Relaxed surfaces of Cu (Fm-3m)

Miller indices refer to the conventional cell with roughly a = 3.6 Å. A slab's termination, or an adsorbate's site, needn't be the most stable one. Unless it was free, the lattice is the bulk crystal's, which may come from another functional.

A (111) slab (Cu8), relaxed in r2SCAN+rVV10:
8
Lattice="2.5183 0 0 -1.2591 2.1809 0 0 0 28.5331" pbc="T T F"
Cu 0 0 7.069
Cu 0 1.454 9.111
Cu 1.259 0.727 11.169
Cu 0 0 13.237
Cu 0 1.454 15.296
Cu 1.259 0.727 17.364
Cu 0 0 19.422
Cu 0 1.454 21.465

A (100) slab (Cu9), relaxed in r2SCAN+rVV10:
9
Lattice="2.5183 0 0 0 2.5183 0 0 0 28.3855" pbc="T T F"
Cu 0 0 7.095
Cu 1.259 1.259 8.829
Cu 0 0 10.622
Cu 1.259 1.259 12.407
Cu 0 0 14.193
Cu 1.259 1.259 15.978
Cu 0 0 17.763
Cu 1.259 1.259 19.556
Cu 0 0 21.29

A (331) slab (Cu19), relaxed in r2SCAN+rVV10:
19
Lattice="2.5183 0 0 1.2591 5.4885 0 0 0 28.8467" pbc="T T F"
Cu 2.518 0.014 7.185
Cu 1.259 2.026 7.883
Cu 2.518 4.009 8.673
Cu 2.518 0.571 9.54
Cu 1.259 2.603 10.337
Cu 2.518 4.618 11.155
Cu 2.518 1.157 11.97
Cu 1.259 3.178 12.79
Cu 2.518 5.2 13.605
Cu 2.518 1.733 14.423
Cu 1.259 3.755 15.241
Cu 1.259 0.288 16.057
Cu 2.518 2.31 16.876
Cu 1.259 4.337 17.692
Cu 1.259 0.863 18.51
Cu 2.518 2.896 19.307
Cu 1.259 4.946 20.173
Cu 1.259 1.441 20.964
Cu 2.518 3.452 21.662

A (311) slab (Cu14), relaxed in r2SCAN+rVV10:
14
Lattice="2.5183 0 0 -1.2591 4.1761 0 0 0 28.0994" pbc="T T F"
Cu -0.001 0.004 7.169
Cu -0.001 2.278 8.098
Cu 1.258 0.401 9.224
Cu 1.257 2.662 10.286
Cu -0.001 0.76 11.364
Cu -0.001 3.035 12.44
Cu 1.259 1.138 13.511
Cu 1.259 3.417 14.588
Cu 0.001 1.52 15.66
Cu 0.001 3.796 16.735
Cu 1.261 1.894 17.813
Cu 1.261 4.154 18.876
Cu 0.001 2.278 20.002
Cu 1.26 0.376 20.93
